Relaxed structures: Ca2Pd2Si

In Ca2Pd2Si, one Ca atom in 12 was replaced by Sc, Hf or Ta. All runs used one cell of 30 atoms, in which the atoms and the lattice relaxed.

Ca2Pd2Si (Fdd2), relaxed in r2SCAN:
{"group": "Fdd2", "cell": {"a": 9.906, "b": 15.153, "c": 5.598}, "sites": [["Ca", "16b", 0.084, 0.2967, 0.4993], ["Pd", "16b", 0.0925, 0.3724, 0.0036], ["Si", "8a", 0, 0, 0.7226]]}

Ca2Pd2Si (Fdd2), relaxed in PBEsol:
{"group": "Fdd2", "cell": {"a": 9.782, "b": 15.062, "c": 5.574}, "sites": [["Ca", "16b", 0.084, 0.2968, 0.499], ["Pd", "16b", 0.0917, 0.3725, 0.0035], ["Si", "8a", 0, 0, 0.7235]]}

Ca2Pd2Si (Fdd2), relaxed in HSE06:
{"group": "Fdd2", "cell": {"a": 10.041, "b": 15.083, "c": 5.621}, "sites": [["Ca", "16b", 0.0841, 0.2965, 0.4997], ["Pd", "16b", 0.0934, 0.3718, 0.0045], ["Si", "8a", 0, 0, 0.7201]]}

Sc substituting for Ca in Ca2Pd2Si (Fdd2), 1 in 12, relaxed in r2SCAN:
30
Lattice="4.9366 -7.5898 0.0443 4.9171 7.5773 0.0058 4.9697 -0.0274 8.353" pbc="T T T"
Pd 5.826 -1.935 0.048
Ca 5.737 4.491 0.032
Pd 3.994 1.981 0.153
Si 4.905 -0.021 1.266
Pd 3.364 -1.893 1.428
Ca 8.217 -0.722 1.414
Ca 1.654 0.71 1.396
Pd 6.42 1.862 1.491
Si 7.369 3.761 2.682
Ca 5.796 -3.126 2.786
Pd 8.943 1.909 2.843
Pd 5.793 5.584 2.809
Sc 4.143 3.157 2.859
Si 9.866 -0.028 4.084
Pd 6.55 -5.757 4.16
Pd 8.338 -1.941 4.172
Ca 3.33 -0.724 4.15
Ca 6.577 0.693 4.182
Si 7.436 -3.839 5.385
Pd 9.037 -5.654 5.527
Ca 10.745 -3.105 5.621
Pd 5.888 -1.963 5.611
Ca 9.061 3.042 5.6
Si 4.954 0 6.796
Ca 8.25 -0.721 6.966
Ca 11.525 0.688 6.978
Pd 6.525 1.851 7.006
Pd 8.339 5.699 6.984
Si 7.434 3.784 8.271
Ca 9.062 -4.556 8.372

Sc substituting for Ca in Ca2Pd2Si (Fdd2), 1 in 12, relaxed in PBEsol:
30
Lattice="4.8807 -7.5317 0.0423 4.8592 7.5178 0.0036 4.9089 -0.0282 8.3173" pbc="T T T"
Pd 5.751 -1.916 0.044
Ca 5.672 4.458 0.024
Pd 3.956 1.956 0.138
Si 4.847 -0.02 1.274
Pd 3.317 -1.882 1.42
Ca 8.121 -0.719 1.402
Ca 1.63 0.701 1.383
Pd 6.355 1.85 1.481
Si 7.285 3.731 2.683
Ca 5.729 -3.097 2.772
Pd 8.848 1.89 2.825
Sc 4.087 3.114 2.831
Pd 5.717 5.54 2.79
Pd 6.484 -5.709 4.133
Ca 3.289 -0.725 4.132
Si 9.755 -0.031 4.066
Pd 8.232 -1.926 4.155
Ca 6.501 0.687 4.162
Si 7.345 -3.808 5.376
Pd 8.936 -5.614 5.503
Ca 10.616 -3.08 5.59
Pd 5.808 -1.945 5.585
Ca 8.954 3.016 5.571
Si 4.895 0.002 6.772
Ca 8.155 -0.72 6.933
Ca 11.389 0.687 6.941
Pd 6.454 1.842 6.973
Pd 8.229 5.653 6.953
Ca 8.954 -4.523 8.333
Si 7.347 3.756 8.251

Sc substituting for Ca in Ca2Pd2Si (Fdd2), 1 in 12, relaxed in HSE06:
30
Lattice="4.996 -7.5624 0.0622 4.9843 7.5551 0.0013 5.0447 -0.037 8.3912" pbc="T T T"
Ca 5.815 4.48 0.034
Pd 5.906 -1.922 0.071
Pd 4.028 2.012 0.184
Si 4.951 -0.009 1.27
Pd 3.416 -1.883 1.446
Ca 8.328 -0.717 1.432
Ca 1.68 0.708 1.411
Pd 6.492 1.842 1.505
Si 7.461 3.744 2.676
Ca 5.88 -3.126 2.807
Pd 5.882 5.555 2.824
Pd 9.049 1.916 2.868
Sc 4.228 3.154 2.884
Si 9.985 -0.029 4.099
Pd 6.62 -5.766 4.207
Pd 8.465 -1.939 4.197
Ca 3.383 -0.725 4.171
Ca 6.67 0.68 4.209
Si 7.543 -3.839 5.386
Pd 9.149 -5.632 5.567
Pd 5.989 -1.977 5.649
Ca 9.188 3.028 5.634
Ca 10.896 -3.092 5.669
Si 5.029 -0.011 6.81
Ca 8.367 -0.716 7.007
Ca 11.682 0.68 7.027
Pd 6.608 1.825 7.038
Pd 8.468 5.685 7.014
Si 7.528 3.769 8.28
Ca 9.19 -4.549 8.421

Hf substituting for Ca in Ca2Pd2Si (Fdd2), 1 in 12, relaxed in r2SCAN:
30
Lattice="4.9381 -7.61 0.0415 4.8843 7.5754 0.0188 4.9628 -0.0302 8.3382" pbc="T T T"
Pd 5.81 -1.97 0.049
Si 2.477 3.817 0.011
Ca 5.718 4.488 0.033
Pd 3.978 1.966 0.183
Si 4.89 -0.064 1.246
Pd 3.342 -1.921 1.428
Ca 8.187 -0.748 1.415
Ca 1.646 0.701 1.38
Pd 6.361 1.849 1.523
Si 7.318 3.733 2.704
Ca 5.775 -3.135 2.785
Pd 5.741 5.553 2.818
Pd 8.91 1.89 2.853
Hf 4.1 3.21 2.863
Pd 6.576 -5.765 4.094
Ca 3.333 -0.717 4.129
Si 9.846 -0.048 4.095
Pd 8.316 -1.965 4.153
Ca 6.561 0.696 4.178
Si 7.415 -3.859 5.368
Pd 9.063 -5.652 5.461
Ca 10.745 -3.121 5.634
Pd 5.879 -1.961 5.602
Ca 9.039 3.022 5.611
Si 4.941 0.013 6.774
Ca 8.236 -0.731 6.946
Ca 11.505 0.679 6.959
Pd 6.516 1.865 7.015
Pd 8.313 5.691 6.988
Ca 9.046 -4.594 8.361

Hf substituting for Ca in Ca2Pd2Si (Fdd2), 1 in 12, relaxed in PBEsol:
30
Lattice="4.8818 -7.5512 0.0358 4.8288 7.5171 0.015 4.8987 -0.0289 8.2947" pbc="T T T"
Pd 5.734 -1.948 0.043
Si 7.335 -3.76 0.078
Pd 3.945 1.939 0.159
Si 4.832 -0.056 1.258
Pd 3.295 -1.908 1.416
Ca 8.091 -0.743 1.4
Ca 1.622 0.689 1.365
Pd 6.303 1.84 1.505
Si 7.239 3.706 2.701
Ca 5.703 -3.104 2.769
Pd 8.819 1.872 2.828
Hf 4.04 3.165 2.82
Pd 5.665 5.51 2.792
Pd 6.511 -5.717 4.064
Pd 8.208 -1.945 4.131
Ca 3.287 -0.72 4.108
Si 9.738 -0.051 4.067
Ca 6.482 0.69 4.15
Pd 8.956 -5.611 5.431
Si 7.323 -3.825 5.351
Ca 10.612 -3.092 5.591
Pd 5.796 -1.941 5.568
Ca 8.93 2.998 5.573
Si 4.879 0.017 6.741
Ca 8.139 -0.725 6.903
Ca 11.369 0.678 6.912
Pd 6.441 1.864 6.977
Pd 8.202 5.645 6.953
Ca 8.935 -4.556 8.31
Ca 10.557 4.426 8.314

Hf substituting for Ca in Ca2Pd2Si (Fdd2), 1 in 12, relaxed in HSE06:
30
Lattice="4.9878 -7.5821 0.1001 4.9589 7.564 0.0037 5.0619 -0.062 8.4197" pbc="T T T"
Ca 5.793 4.493 0.039
Pd 5.875 -1.909 0.108
Pd 3.969 2.096 0.322
Si 4.898 -0.014 1.281
Ca 1.67 0.701 1.415
Pd 3.397 -1.917 1.473
Ca 8.308 -0.741 1.459
Pd 6.463 1.803 1.54
Si 7.407 3.714 2.714
Ca 5.903 -3.176 2.824
Pd 5.851 5.546 2.848
Pd 9.023 1.906 2.903
Hf 4.312 3.164 2.943
Pd 6.633 -5.813 4.226
Pd 8.452 -1.986 4.212
Ca 3.41 -0.734 4.174
Si 9.946 -0.05 4.161
Ca 6.683 0.659 4.241
Si 7.543 -3.889 5.402
Pd 9.19 -5.652 5.577
Ca 10.904 -3.099 5.747
Pd 6.001 -2.01 5.679
Ca 9.186 3.002 5.669
Si 5.039 -0.03 6.825
Ca 8.359 -0.732 7.046
Pd 8.463 5.677 7.03
Ca 11.676 0.664 7.076
Pd 6.616 1.802 7.069
Si 7.497 3.77 8.263
Ca 9.194 -4.597 8.474

Ta substituting for Ca in Ca2Pd2Si (Fdd2), 1 in 12, relaxed in r2SCAN:
30
Lattice="4.912 -7.5811 0.1065 4.9084 7.5787 0.058 5.0505 -0.028 8.4419" pbc="T T T"
Pd 5.75 -1.89 0.11
Ca 5.685 4.512 0.104
Pd 3.818 2.287 0.716
Si 4.82 0.013 1.289
Ca 1.618 0.667 1.408
Pd 3.346 -1.936 1.488
Ca 8.191 -0.731 1.488
Pd 6.414 1.786 1.563
Ca 5.954 -3.25 2.787
Si 7.258 3.707 2.791
Pd 8.947 1.942 2.939
Pd 5.805 5.632 2.892
Ta 4.436 3.258 3.089
Pd 6.601 -5.807 4.249
Pd 8.367 -1.964 4.235
Ca 3.445 -0.722 4.161
Si 9.832 0.005 4.235
Ca 6.632 0.709 4.268
Si 7.496 -3.881 5.434
Pd 9.152 -5.648 5.581
Pd 5.935 -2.01 5.663
Ca 9.126 3.022 5.702
Ca 10.796 -3.052 5.784
Si 5.022 -0.02 6.874
Ca 8.263 -0.73 7.068
Ca 11.609 0.709 7.136
Pd 6.601 1.814 7.098
Pd 8.394 5.7 7.063
Si 7.394 3.808 8.197
Ca 9.09 -4.573 8.484

Ta substituting for Ca in Ca2Pd2Si (Fdd2), 1 in 12, relaxed in PBEsol:
30
Lattice="4.8525 -7.5565 0.1062 4.8262 7.5389 0.0304 4.955 -0.051 8.3669" pbc="T T T"
Pd 5.675 -1.891 0.102
Ca 5.603 4.484 0.079
Pd 3.809 2.188 0.553
Si 4.754 -0.007 1.293
Ca 1.606 0.661 1.395
Pd 3.293 -1.942 1.478
Ca 8.07 -0.733 1.458
Pd 6.326 1.785 1.541
Ca 5.83 -3.212 2.775
Si 7.157 3.677 2.77
Pd 5.686 5.56 2.836
Pd 8.826 1.906 2.893
Ta 4.289 3.175 3.023
Ca 3.354 -0.748 4.135
Pd 6.535 -5.773 4.18
Pd 8.223 -1.961 4.192
Si 9.707 -0.024 4.166
Ca 6.518 0.685 4.216
Si 7.384 -3.862 5.397
Pd 9.003 -5.659 5.54
Pd 5.83 -2.002 5.624
Ca 8.977 2.989 5.639
Ca 10.614 -3.082 5.711
Si 4.93 -0.025 6.807
Ca 8.142 -0.745 7
Pd 6.496 1.796 7.032
Pd 8.233 5.666 6.984
Ca 11.391 0.693 7.05
Si 7.287 3.779 8.148
Ca 8.948 -4.58 8.412

Ta substituting for Ca in Ca2Pd2Si (Fdd2), 1 in 12, relaxed in HSE06:
30
Lattice="4.9727 -7.5161 0.126 5.0014 7.5345 0.0613 5.1483 -0.0259 8.4954" pbc="T T T"
Pd 5.841 -1.847 0.139
Ca 5.788 4.507 0.109
Pd 3.869 2.308 0.752
Si 4.862 0.028 1.314
Ca 1.642 0.672 1.422
Pd 3.401 -1.928 1.525
Ca 8.342 -0.724 1.518
Pd 6.501 1.745 1.556
Ca 6.079 -3.226 2.807
Si 7.311 3.676 2.792
Pd 5.931 5.649 2.937
Pd 9.061 1.995 2.975
Ta 4.564 3.289 3.092
Ca 3.53 -0.709 4.195
Pd 6.668 -5.796 4.309
Pd 8.529 -1.917 4.28
Si 9.95 0.057 4.276
Ca 6.735 0.717 4.304
Si 7.649 -3.868 5.393
Pd 9.303 -5.589 5.642
Pd 6.064 -2.028 5.711
Ca 10.988 -3.022 5.848
Ca 9.293 3 5.764
Si 5.121 -0.046 6.924
Ca 8.415 -0.705 7.122
Pd 8.561 5.656 7.115
Ca 11.834 0.71 7.2
Pd 6.702 1.788 7.153
Si 7.517 3.777 8.249
Ca 9.244 -4.531 8.551
